Relaxed structures from a DFT study of an O vacancy holding one H in amorphous In-Ga-Zn oxide (In:Ga:Zn = 2:3:1)

They can include metastable forms and reference structures, such as a clean host or a free molecule. Learned potentials proposed many of the starting structures, and made any amorphous part.

A periodic cell (Ga36HIn24O101Zn12, charge -1), relaxed in HSE06:
174
Lattice="12.9229 0 0 0 12.9229 0 0 0 12.9229" pbc="T T T"
O 11.09 0.331 0.004
O 3.519 2.419 0.122
O 7.335 8.422 0.098
Ga 2.755 4.146 0.265
Zn 6.518 4.465 0.336
O 1.827 7.761 0.525
O 8.535 2.664 0.656
O 8.17 5.522 0.708
O 1.019 4.512 0.847
Zn 1.385 11.59 0.78
Ga 9.708 4.056 0.902
Ga 12.191 9.028 0.975
O 0.871 0.654 1.147
O 6.191 1.147 1.07
O 5.589 11.017 1.124
Zn 10.466 11.672 1.122
O 3.364 12.483 1.07
Ga 2.609 1.206 1.225
O 11.393 2.791 1.16
Ga 2.927 9.109 1.156
O 10.471 9.734 1.2
Ga 6.985 12.318 1.29
Zn 4.908 6.531 1.425
O 4.503 8.346 1.443
O 3.601 5.132 1.57
O 8.797 12.806 1.617
Ga 12.102 1.138 1.683
In 6.386 9.129 1.82
O 0.129 10.45 1.846
Ga 7.272 2.374 1.943
In 1.114 6.372 1.884
O 12.242 7.491 1.944
O 6.122 3.794 2.068
Zn 12.263 3.936 2.463
O 8.117 9.985 2.624
O 2.826 10.251 2.62
O 2.966 2.205 2.727
O 9.511 4.488 2.741
Zn 8.012 5.969 2.683
O 6.433 7.134 2.709
O 11.32 12.662 2.688
Ga 9.692 9.128 2.826
In 4.42 11.563 2.94
In 4.281 3.865 3.122
O 12.857 2.242 3.248
In 11.2 6.122 3.176
O 6.445 12.398 3.17
O 9.483 7.331 3.337
In 9.464 0.326 3.579
O 7.901 1.919 3.612
O 1.89 7.21 3.604
Ga 12.472 10.801 3.594
Ga 1.601 2.783 3.781
O 5.649 9.826 3.87
O 2.384 4.398 4.146
O 10.829 10.001 4.054
Zn 2.418 9.268 4.199
Zn 7.314 10.825 4.198
O 4.704 5.721 4.402
O 4.21 0.146 4.454
In 6.118 1.029 4.543
In 5.516 7.824 4.489
In 9.081 3.458 4.613
O 7.552 5.223 4.638
O 10.426 1.804 4.698
O 5.438 3.012 4.686
Ga 2.91 6.191 4.748
O 0.1 12.175 4.746
O 0.544 9.642 4.791
O 8.665 11.979 4.974
O 12.003 6.491 5.051
In 12.357 1.183 5.207
O 3.629 8.072 5.339
O 1.348 2.084 5.444
Ga 5.969 4.631 5.384
O 10.004 5.029 5.691
In 8.668 6.704 5.658
O 8.656 8.764 5.704
H 12.818 3.977 5.776
In 0.383 7.786 5.825
O 2.799 10.556 5.84
In 3.21 0.879 6.066
In 10.467 9.697 6.124
Ga 1.149 11.317 6.079
Ga 11.79 5.129 6.349
O 2.034 5.997 6.345
O 6.463 7.597 6.345
O 6.792 0.555 6.434
O 8.123 3.22 6.59
In 1.695 3.915 6.712
O 3.473 2.835 6.772
Ga 8.357 12.246 6.786
Ga 3.337 9.118 6.924
O 6.992 10.841 7.013
O 1.603 12.914 6.965
O 5.548 5.005 7.1
O 11.833 8.555 7.112
O 11.787 1.018 7.281
Ga 7.457 9.017 7.276
O 9.917 11.297 7.304
O 1.587 8.466 7.447
O 12.827 10.975 7.462
Ga 7.322 1.887 7.609
Ga 9.199 4.319 7.648
O 4.24 0.076 7.748
O 11.018 3.933 7.733
O 12.815 5.959 7.655
O 8.607 6.074 7.71
Ga 5.479 11.645 7.779
Ga 5.612 6.662 7.887
O 4.514 10.061 8.046
O 8.709 0.742 8.082
O 3.915 7.476 8.102
Ga 2.169 6.663 8.205
O 9 9.009 8.327
Ga 12.173 12.451 8.3
Ga 11.93 2.515 8.386
O 0.816 2.765 8.366
In 4.404 3.646 8.414
Ga 0.03 9.376 8.448
Zn 1.889 1.067 8.55
O 2.56 4.812 8.653
O 6.23 2.666 8.835
O 6.57 7.985 8.867
Ga 9.837 10.599 9.087
O 6.114 12.562 9.283
O 8.936 3.75 9.431
Ga 12.46 6.076 9.427
In 8.854 7.252 9.435
Ga 9.71 0.825 9.625
O 3.332 2.025 9.592
O 5.289 5.325 9.638
O 11.431 9.695 9.602
O 10.835 12.284 9.583
O 0.587 12.916 9.571
Ga 4.406 0.444 9.696
In 4.842 8.913 9.748
O 1.088 7.051 9.776
O 1.32 9.8 9.822
O 11.137 2.001 10.007
O 10.922 6.868 9.985
O 8.368 11.133 10.068
In 1.619 3.644 10.201
In 7.043 4.135 10.165
O 12.542 4.506 10.347
Ga 1.544 11.49 10.472
O 3.293 12.029 10.468
Zn 10.499 4.016 10.556
Ga 7.232 12.559 10.748
O 7.883 6 10.789
O 3.681 7.671 10.932
Ga 11.087 8.471 10.942
O 8.493 1.007 10.969
Ga 4.361 5.973 11.123
O 5.678 10.157 11.13
O 9.271 8.529 11.183
In 1.658 8.358 11.387
O 5.305 0.405 11.481
In 12.56 0.698 11.45
O 2.974 4.789 11.498
In 7.746 9.893 11.643
O 0.728 2.454 11.694
O 6.1 3.306 11.819
O 0.574 11.847 11.957
O 12.467 8.62 12.118
In 4.379 11.419 12.265
O 10.656 4.578 12.366
Ga 7.539 6.754 12.397
Ga 5.253 1.869 12.538
Zn 12.475 3.832 12.515
O 5.642 6.106 12.516
O 2.679 10.123 12.547
O 7.57 11.829 12.462
Zn 9.226 0.994 12.804

A periodic cell (Ga36HIn24O101Zn12, charge +1), relaxed in r2SCAN:
174
Lattice="12.9229 0 0 0 12.9229 0 0 0 12.9229" pbc="T T T"
O 3.535 2.244 0.038
Zn 12.633 3.522 0.088
O 7.438 8.414 0.119
Ga 2.947 4.002 0.186
Zn 6.067 4.5 0.532
O 1.774 7.677 0.538
O 8.78 2.625 0.745
Zn 1.272 11.295 0.698
Ga 9.529 4.296 0.829
O 8.131 5.542 0.796
O 1.334 4.389 0.984
Ga 12.081 8.847 0.982
O 6.322 1.186 1.119
O 5.729 10.979 1.088
Zn 10.175 11.459 1.121
O 3.774 12.597 1.109
O 4.532 8.433 1.174
Ga 2.852 9.03 1.223
O 10.367 9.558 1.18
Ga 2.665 1.072 1.308
Ga 7.038 12.315 1.307
O 4.087 4.853 1.373
Zn 4.727 6.635 1.447
O 1.089 0.136 1.504
Ga 12.239 0.547 1.476
O 8.844 12.824 1.641
O 12.389 2.348 1.679
In 6.415 9.116 1.82
Ga 7.427 2.414 1.948
O 12.019 7.254 1.875
O 0.108 10.172 1.867
In 0.981 6.336 1.967
O 6.38 3.871 2.305
O 2.689 2.384 2.584
O 8.141 10.042 2.629
O 2.847 10.288 2.592
O 11.299 12.31 2.612
O 9.826 4.359 2.701
Zn 7.725 5.888 2.735
O 6.28 7.167 2.725
Ga 1.199 3.518 2.845
O 12.632 4.726 2.892
Ga 9.611 9.022 2.855
In 4.497 11.55 2.905
Zn 11.397 3.133 3.087
In 4.237 3.778 3.206
O 6.552 12.363 3.201
In 11.04 6.102 3.349
O 2.185 7.342 3.333
O 9.265 7.249 3.383
In 9.555 0.277 3.585
Ga 12.37 10.697 3.555
O 8.01 1.916 3.664
O 2.38 4.589 3.9
O 5.676 9.847 3.877
O 10.814 9.783 4.073
Zn 2.4 9.307 4.154
O 4.247 0.281 4.268
O 0.409 2.544 4.346
Zn 7.375 10.796 4.269
In 6.204 1.033 4.497
O 10.616 1.915 4.471
O 4.697 5.764 4.459
O 7.547 5.181 4.648
In 5.476 7.876 4.568
In 8.999 3.488 4.748
Ga 2.874 6.263 4.675
O 5.4 2.984 4.783
O 0.586 9.668 4.814
O 12.724 12.085 4.78
O 12.294 6.475 4.924
H 0.287 3.313 4.968
O 8.753 12 5.047
O 10.157 5.163 5.336
Ga 5.919 4.66 5.399
O 3.597 8.246 5.367
In 12.409 1.067 5.51
In 8.644 6.754 5.641
O 8.566 8.861 5.652
In 3.324 0.95 5.922
O 2.808 10.816 5.852
In 0.377 7.834 5.979
Ga 1.082 11.377 5.965
Ga 11.91 5.078 6.21
In 10.389 9.748 6.172
O 2.061 6.211 6.327
O 6.498 7.55 6.382
O 1.392 0.42 6.453
O 6.696 0.553 6.466
O 3.224 2.892 6.666
O 8.133 3.242 6.684
In 1.499 4.117 6.732
Ga 3.31 9.328 6.893
Ga 8.382 12.261 6.857
O 7.003 10.891 7.011
O 5.533 4.991 7.125
O 11.853 8.734 7.16
Ga 7.431 9.053 7.29
O 11.672 1.12 7.45
O 10.011 11.401 7.406
O 10.953 3.884 7.486
O 12.664 6.15 7.539
O 1.647 8.612 7.529
O 0.069 11.139 7.525
O 4.023 0.081 7.721
Ga 7.24 1.885 7.652
O 8.707 6.067 7.676
Ga 5.453 11.768 7.708
Ga 9.193 4.3 7.824
Ga 5.639 6.64 7.962
O 4.555 10.146 8.01
O 8.678 0.786 8.083
Ga 2.267 6.778 8.24
O 3.993 7.537 8.153
O 9.059 9.039 8.237
Zn 1.91 1.078 8.349
In 4.324 3.656 8.343
O 0.847 2.727 8.403
Ga 12.069 12.48 8.351
Ga 11.95 2.753 8.527
Ga 0.089 9.514 8.482
O 2.523 4.88 8.618
O 6.187 2.727 8.865
O 6.633 8.016 8.896
Ga 9.811 10.6 9.157
O 6.076 12.716 9.184
Ga 12.417 6.13 9.325
In 8.844 7.291 9.429
O 0.663 0.021 9.464
O 3.333 2.064 9.547
Ga 9.672 0.911 9.627
O 8.983 3.763 9.582
O 5.313 5.374 9.639
O 11.471 9.801 9.625
Ga 4.373 0.491 9.732
In 4.834 8.966 9.721
O 10.832 12.372 9.742
O 1.071 7.035 9.759
O 12.403 4.4 9.949
O 1.344 9.843 9.893
O 10.912 6.877 10.036
O 8.263 11.17 9.984
O 11.096 2.059 10.069
In 1.597 3.638 10.205
In 7.019 4.129 10.273
Ga 1.56 11.562 10.473
O 3.321 12.059 10.525
Zn 10.582 4.032 10.728
Ga 7.183 12.601 10.721
O 7.971 5.987 10.845
O 3.65 7.719 10.925
Ga 11.109 8.52 10.911
O 8.432 1.078 10.956
O 9.292 8.694 11.049
Ga 4.339 6.029 11.091
O 5.681 10.211 11.115
In 12.447 0.711 11.253
In 1.63 8.345 11.408
O 5.417 0.359 11.473
O 2.995 4.775 11.458
O 0.682 2.449 11.712
In 7.729 9.931 11.655
O 0.547 11.956 11.93
O 6.107 3.311 11.963
O 12.454 8.593 12.122
In 4.376 11.386 12.325
Ga 7.46 6.733 12.415
O 5.629 6.162 12.483
O 7.725 11.888 12.467
Ga 5.309 1.778 12.587
O 10.911 4.33 12.592
O 2.596 10.139 12.628
Zn 9.212 0.93 12.758
O 11.102 0.284 12.897

A periodic cell (Ga36HIn24O101Zn12, charge +1), relaxed in HSE06:
174
Lattice="12.9229 0 0 0 12.9229 0 0 0 12.9229" pbc="T T T"
O 3.546 2.252 0.034
Zn 12.632 3.546 0.102
O 7.407 8.409 0.115
Ga 2.945 4.005 0.192
Zn 6.066 4.493 0.522
O 1.758 7.71 0.535
Zn 1.27 11.312 0.696
O 8.781 2.636 0.765
Ga 9.526 4.304 0.846
O 8.121 5.543 0.807
O 1.339 4.415 0.991
Ga 12.083 8.851 0.982
O 6.337 1.179 1.078
O 5.715 10.983 1.089
Zn 10.198 11.475 1.133
O 3.766 12.597 1.102
O 4.522 8.428 1.19
Ga 2.858 9.049 1.209
O 10.376 9.57 1.193
Ga 2.672 1.081 1.295
Ga 7.032 12.316 1.285
O 4.077 4.861 1.375
O 1.089 0.163 1.48
Ga 12.244 0.578 1.48
Zn 4.742 6.633 1.459
O 8.84 12.82 1.633
O 12.393 2.372 1.687
In 6.398 9.124 1.812
Ga 7.415 2.4 1.942
O 12.033 7.263 1.881
O 0.095 10.19 1.865
In 0.988 6.355 1.955
O 6.331 3.821 2.282
O 2.692 2.399 2.559
O 8.127 10.018 2.629
O 2.852 10.288 2.592
O 11.298 12.351 2.615
O 9.855 4.379 2.706
Zn 7.773 5.969 2.742
O 6.284 7.189 2.738
Ga 1.216 3.538 2.853
O 12.665 4.753 2.917
Ga 9.613 9.032 2.855
In 4.489 11.565 2.891
Zn 11.42 3.151 3.11
In 4.244 3.77 3.191
O 6.528 12.396 3.176
O 2.178 7.322 3.341
In 11.064 6.111 3.357
O 9.299 7.256 3.375
In 9.547 0.294 3.575
Ga 12.378 10.692 3.561
O 8.008 1.926 3.659
O 2.411 4.566 3.92
O 5.661 9.861 3.865
O 10.805 9.81 4.072
Zn 2.399 9.301 4.153
Zn 7.35 10.836 4.223
O 4.251 0.28 4.282
O 0.4 2.544 4.338
In 6.2 1.048 4.497
O 10.615 1.911 4.465
O 4.701 5.787 4.454
O 7.554 5.185 4.642
In 5.472 7.898 4.57
In 9.003 3.489 4.742
Ga 2.876 6.252 4.677
O 5.403 2.998 4.774
O 0.583 9.659 4.816
O 12.748 12.086 4.77
H 0.301 3.303 4.964
O 12.255 6.498 4.959
O 8.726 12.021 5.017
O 10.161 5.144 5.348
Ga 5.913 4.678 5.381
O 3.597 8.25 5.369
In 12.422 1.06 5.494
In 8.658 6.716 5.669
O 8.599 8.796 5.685
In 3.333 0.911 5.942
O 2.795 10.799 5.873
In 0.372 7.835 5.994
Ga 1.08 11.371 5.973
Ga 11.925 5.083 6.23
In 10.386 9.736 6.157
O 2.053 6.209 6.323
O 6.732 0.576 6.442
O 6.485 7.554 6.373
O 1.399 0.415 6.459
O 3.212 2.85 6.691
O 8.171 3.242 6.681
In 1.506 4.101 6.734
Ga 8.352 12.259 6.831
Ga 3.294 9.308 6.904
O 6.983 10.871 7.001
O 5.523 4.988 7.112
O 11.851 8.756 7.15
Ga 7.433 9.032 7.29
O 11.698 1.122 7.428
O 9.952 11.365 7.367
O 10.966 3.902 7.514
O 1.63 8.605 7.542
O 0.063 11.147 7.53
Ga 7.267 1.893 7.638
O 12.669 6.169 7.555
O 4.055 0.046 7.713
O 8.71 6.058 7.692
Ga 5.447 11.711 7.742
Ga 9.204 4.296 7.836
Ga 5.615 6.637 7.943
O 4.53 10.113 8.038
O 8.68 0.773 8.082
Ga 2.248 6.763 8.235
O 3.971 7.518 8.154
In 4.328 3.642 8.336
O 9.026 9.023 8.274
Zn 1.924 1.109 8.358
O 0.844 2.735 8.438
Ga 12.114 12.509 8.36
Ga 11.953 2.742 8.516
Ga 0.068 9.524 8.486
O 2.524 4.865 8.609
O 6.206 2.739 8.836
O 6.607 7.992 8.886
Ga 9.805 10.603 9.126
O 6.083 12.679 9.194
Ga 12.411 6.138 9.335
In 8.836 7.28 9.444
O 0.682 0.033 9.476
O 3.367 2.045 9.534
Ga 9.681 0.883 9.62
O 8.977 3.769 9.591
O 5.298 5.354 9.636
O 11.443 9.782 9.621
Ga 4.386 0.471 9.725
In 4.835 8.933 9.732
O 10.837 12.352 9.69
O 1.078 7.017 9.775
O 1.311 9.844 9.907
O 12.404 4.417 9.97
O 10.904 6.88 10.035
O 8.284 11.158 10.003
O 11.109 2.037 10.053
In 1.576 3.679 10.207
In 7.009 4.132 10.259
Ga 1.567 11.559 10.48
O 3.326 12.05 10.524
Zn 10.588 4.024 10.729
Ga 7.197 12.584 10.725
O 7.944 5.987 10.845
O 3.642 7.707 10.926
Ga 11.085 8.517 10.917
O 8.459 1.044 10.96
Ga 4.333 6.017 11.088
O 9.271 8.648 11.088
O 5.673 10.184 11.116
In 12.484 0.742 11.264
In 1.619 8.341 11.403
O 5.418 0.354 11.464
O 2.986 4.77 11.461
In 7.722 9.913 11.647
O 0.685 2.481 11.713
O 6.122 3.307 11.949
O 0.552 11.976 11.923
O 12.437 8.593 12.121
In 4.385 11.385 12.315
Ga 7.449 6.729 12.418
O 5.621 6.154 12.482
O 7.704 11.856 12.462
Ga 5.314 1.781 12.563
O 10.895 4.326 12.598
O 2.602 10.156 12.624
Zn 9.232 0.956 12.766
O 11.126 0.32 12.89

A periodic cell (Ga36HIn24O101Zn12, charge +1), relaxed in r2SCAN:
174
Lattice="12.9229 0 0 0 12.9229 0 0 0 12.9229" pbc="T T T"
O 3.571 2.239 0.03
Zn 12.548 3.431 0.059
O 7.436 8.408 0.126
Ga 2.911 3.959 0.231
Zn 6.073 4.514 0.535
O 1.782 7.686 0.513
O 8.709 2.693 0.669
Zn 1.217 11.349 0.664
Ga 9.537 4.318 0.791
O 8.107 5.551 0.797
Zn 10.46 11.618 0.926
Ga 12.116 8.83 0.985
O 6.333 1.161 1.119
O 1.29 4.219 1.133
O 4.514 8.436 1.133
O 5.752 10.96 1.095
O 3.803 12.537 1.127
Ga 2.846 9.071 1.198
O 10.446 9.645 1.161
O 1.161 0.276 1.34
Ga 2.809 1.074 1.322
Ga 7.106 12.273 1.316
O 11.731 2.261 1.375
O 3.99 4.875 1.438
Zn 4.659 6.641 1.446
O 8.893 12.821 1.635
In 6.391 9.092 1.814
Ga 7.431 2.401 1.927
In 1.064 6.285 1.87
O 12.082 7.179 1.853
O 0.166 10.155 1.867
Ga 12.557 0.812 2.113
O 6.366 3.86 2.293
O 2.914 2.346 2.637
O 8.094 10.068 2.589
O 2.874 10.246 2.63
O 11.414 12.364 2.625
O 9.901 4.447 2.655
Zn 7.712 5.927 2.72
O 6.223 7.147 2.724
Ga 9.602 9.127 2.766
In 4.532 11.515 2.915
Zn 11.379 3.116 3.041
Ga 1.383 3.363 3.033
O 12.779 4.619 3.136
O 6.574 12.346 3.196
In 4.353 3.803 3.251
In 10.941 6.21 3.33
O 2.229 7.167 3.322
O 9.219 7.347 3.321
In 9.601 0.28 3.551
O 0.303 1.918 3.589
O 8.041 1.94 3.636
Ga 12.403 10.686 3.561
O 5.676 9.821 3.901
H 12.904 5.143 3.995
O 10.812 9.8 4.027
O 2.423 4.398 4.176
Zn 2.394 9.262 4.17
O 4.3 0.227 4.297
Zn 7.381 10.784 4.269
In 6.257 1.012 4.484
O 10.614 1.968 4.492
O 4.72 5.707 4.507
O 7.565 5.196 4.634
In 5.465 7.855 4.575
O 5.476 2.958 4.834
In 9.018 3.491 4.759
Ga 2.903 6.211 4.755
O 12.413 6.314 4.809
O 0.569 9.578 4.773
O 12.76 12.077 4.796
O 8.754 12.018 5.018
O 10.153 5.226 5.303
O 3.562 8.155 5.37
In 12.54 1.188 5.455
Ga 5.984 4.624 5.463
O 8.536 8.871 5.646
In 8.597 6.776 5.677
In 3.409 0.928 5.943
O 2.788 10.727 5.857
In 0.319 7.772 5.967
Ga 1.104 11.391 5.977
In 10.36 9.791 6.104
Ga 11.842 4.989 6.228
O 1.448 0.438 6.425
O 1.99 6.127 6.357
O 6.485 7.543 6.392
O 6.708 0.557 6.462
In 1.475 3.982 6.576
O 3.249 2.855 6.684
O 8.078 3.279 6.669
Ga 8.36 12.279 6.831
Ga 3.279 9.246 6.919
O 6.975 10.886 6.991
O 11.816 8.761 7.084
O 5.541 4.985 7.164
Ga 7.412 9.063 7.303
O 11.723 1.115 7.378
O 10.889 3.811 7.443
O 9.951 11.377 7.361
O 12.496 6.171 7.473
O 1.595 8.547 7.512
O 0.094 11.141 7.53
O 4.011 0.026 7.737
Ga 7.239 1.881 7.658
O 8.694 6.063 7.683
Ga 5.431 11.714 7.733
Ga 9.154 4.293 7.838
Ga 5.614 6.635 7.986
O 4.533 10.094 8.016
O 8.694 0.803 8.06
O 3.953 7.513 8.133
Ga 2.245 6.711 8.242
O 9.025 9.024 8.251
Ga 12.108 12.511 8.332
Zn 1.914 1.085 8.354
O 0.837 2.723 8.368
In 4.304 3.647 8.367
Ga 0.066 9.498 8.447
Ga 11.935 2.714 8.504
O 2.511 4.843 8.634
O 6.176 2.717 8.864
O 6.599 8.001 8.906
Ga 9.814 10.611 9.124
O 6.064 12.684 9.184
Ga 12.364 6.116 9.279
In 8.823 7.29 9.445
O 0.664 0.039 9.478
Ga 9.66 0.866 9.643
O 3.329 2.042 9.552
O 8.962 3.774 9.586
O 11.459 9.751 9.592
O 10.813 12.327 9.639
Ga 4.365 0.469 9.741
O 5.266 5.354 9.669
O 1.025 6.996 9.725
In 4.814 8.946 9.746
O 12.361 4.377 9.873
O 1.344 9.825 9.853
O 11.087 2.027 10.046
O 10.885 6.861 10.031
O 8.268 11.161 9.98
In 1.556 3.639 10.183
In 6.999 4.117 10.275
Ga 1.554 11.55 10.444
O 3.32 12.027 10.523
Zn 10.573 4.005 10.709
Ga 7.179 12.595 10.713
O 7.919 5.989 10.841
O 8.367 1.113 10.906
O 3.606 7.689 10.909
Ga 11.097 8.504 10.907
Ga 4.287 5.997 11.12
O 9.285 8.665 11.08
O 5.684 10.177 11.126
In 12.421 0.677 11.352
In 1.603 8.346 11.372
O 5.397 0.354 11.465
O 2.907 4.786 11.528
O 0.666 2.455 11.695
In 7.752 9.941 11.671
O 0.512 11.879 11.889
O 6.08 3.332 11.964
O 12.452 8.554 12.118
In 4.397 11.368 12.327
Ga 7.426 6.736 12.412
O 7.686 11.893 12.447
O 10.908 4.433 12.543
O 5.586 6.156 12.504
O 10.88 0.083 12.591
Ga 5.354 1.771 12.577
O 2.58 10.159 12.62
Zn 9.215 0.99 12.733

A periodic cell (Ga36HIn24O101Zn12, charge +1), relaxed in HSE06:
174
Lattice="12.9229 0 0 0 12.9229 0 0 0 12.9229" pbc="T T T"
O 3.58 2.253 0.025
Zn 12.554 3.455 0.078
O 7.408 8.406 0.12
Ga 2.911 3.969 0.24
Zn 6.089 4.507 0.521
O 1.778 7.709 0.506
O 8.723 2.699 0.695
Zn 1.233 11.364 0.679
Ga 9.534 4.328 0.803
O 8.096 5.552 0.8
Zn 10.482 11.651 0.932
Ga 12.122 8.839 0.985
O 6.351 1.159 1.076
O 1.293 4.253 1.138
O 4.513 8.434 1.147
O 5.74 10.97 1.095
O 3.799 12.545 1.117
Ga 2.856 9.082 1.187
O 10.462 9.667 1.164
Ga 2.814 1.087 1.309
Ga 7.099 12.281 1.296
O 1.169 0.292 1.358
O 11.77 2.277 1.4
O 3.982 4.888 1.44
Zn 4.687 6.64 1.456
O 8.887 12.823 1.633
In 6.38 9.107 1.806
Ga 7.424 2.39 1.922
In 1.077 6.304 1.86
O 12.103 7.189 1.857
O 0.157 10.172 1.871
Ga 12.578 0.828 2.147
O 6.326 3.816 2.267
O 2.908 2.37 2.608
O 8.085 10.058 2.584
O 2.883 10.248 2.627
O 11.411 12.401 2.639
O 9.922 4.477 2.654
Zn 7.766 6.014 2.724
O 6.235 7.175 2.738
Ga 9.608 9.147 2.753
In 4.523 11.535 2.901
Ga 1.389 3.377 3.048
Zn 11.384 3.135 3.053
In 4.351 3.805 3.235
O 12.795 4.629 3.155
O 6.547 12.384 3.171
In 10.962 6.226 3.332
O 2.222 7.157 3.324
O 9.26 7.365 3.28
In 9.594 0.298 3.542
O 0.321 1.926 3.62
O 8.035 1.951 3.635
Ga 12.412 10.676 3.573
O 5.667 9.839 3.89
H 12.912 5.146 4.009
O 10.799 9.83 4.027
O 2.445 4.394 4.181
Zn 2.393 9.276 4.176
Zn 7.358 10.832 4.221
O 4.296 0.233 4.308
In 6.246 1.03 4.483
O 10.61 1.973 4.484
O 4.72 5.727 4.491
O 7.569 5.201 4.632
In 5.464 7.881 4.576
O 5.475 2.976 4.817
In 9.015 3.491 4.76
Ga 2.903 6.211 4.752
O 12.395 6.318 4.826
O 0.558 9.552 4.768
O 12.792 12.074 4.787
O 8.728 12.043 4.992
O 10.15 5.215 5.313
Ga 5.968 4.646 5.439
O 3.565 8.154 5.368
In 12.549 1.177 5.455
In 8.596 6.728 5.725
O 8.573 8.795 5.681
O 2.769 10.7 5.872
In 3.413 0.903 5.962
In 0.31 7.769 5.978
Ga 1.107 11.398 5.996
In 10.359 9.769 6.09
Ga 11.847 4.99 6.238
O 1.455 0.43 6.438
O 6.728 0.573 6.441
O 1.985 6.123 6.352
O 6.473 7.541 6.383
In 1.481 3.971 6.577
O 3.239 2.827 6.694
O 8.116 3.27 6.67
Ga 8.337 12.272 6.81
Ga 3.265 9.219 6.93
O 6.959 10.863 6.983
O 5.529 4.983 7.148
O 11.815 8.772 7.078
Ga 7.415 9.041 7.302
O 9.898 11.334 7.329
O 11.746 1.112 7.368
O 10.901 3.818 7.461
O 12.492 6.178 7.48
O 1.577 8.537 7.523
O 0.087 11.144 7.535
Ga 7.257 1.882 7.645
O 8.692 6.041 7.714
O 4.036 12.916 7.725
Ga 5.425 11.665 7.754
Ga 9.166 4.276 7.854
Ga 5.591 6.63 7.969
O 4.509 10.065 8.038
O 8.689 0.783 8.059
O 3.932 7.497 8.127
Ga 2.232 6.694 8.238
O 8.994 9.003 8.288
Ga 12.134 12.524 8.346
Zn 1.917 1.101 8.373
O 0.837 2.728 8.395
In 4.304 3.632 8.357
Ga 11.941 2.705 8.499
Ga 0.049 9.503 8.45
O 2.513 4.829 8.63
O 6.19 2.731 8.835
O 6.572 7.981 8.894
Ga 9.802 10.603 9.101
O 6.064 12.648 9.19
Ga 12.357 6.12 9.283
O 0.67 0.039 9.494
O 3.358 2.02 9.534
In 8.822 7.277 9.464
Ga 9.664 0.843 9.635
O 8.954 3.772 9.601
O 11.436 9.735 9.587
O 10.803 12.305 9.594
Ga 4.373 0.446 9.732
O 5.253 5.338 9.663
O 1.029 6.974 9.734
In 4.819 8.923 9.754
O 12.36 4.386 9.881
O 1.31 9.825 9.873
O 11.094 2.006 10.029
O 10.882 6.865 10.034
O 8.278 11.145 9.994
In 1.536 3.671 10.185
In 6.989 4.121 10.258
Ga 1.557 11.545 10.46
O 3.322 12.016 10.52
Zn 10.578 3.989 10.712
Ga 7.187 12.577 10.712
O 7.894 5.991 10.839
O 8.381 1.083 10.903
O 3.6 7.679 10.901
Ga 11.083 8.504 10.914
Ga 4.282 5.986 11.114
O 9.274 8.633 11.111
O 5.677 10.155 11.129
In 12.447 0.702 11.371
In 1.596 8.335 11.366
O 5.395 0.35 11.455
O 2.902 4.78 11.529
O 0.66 2.481 11.692
In 7.746 9.926 11.664
O 6.101 3.326 11.947
O 0.534 11.912 11.903
O 12.443 8.555 12.118
In 4.404 11.369 12.318
Ga 7.414 6.735 12.412
O 7.671 11.866 12.441
O 10.895 4.426 12.548
O 5.579 6.148 12.5
O 10.892 0.107 12.573
Ga 5.356 1.774 12.553
O 2.592 10.173 12.621
Zn 9.221 1.006 12.731
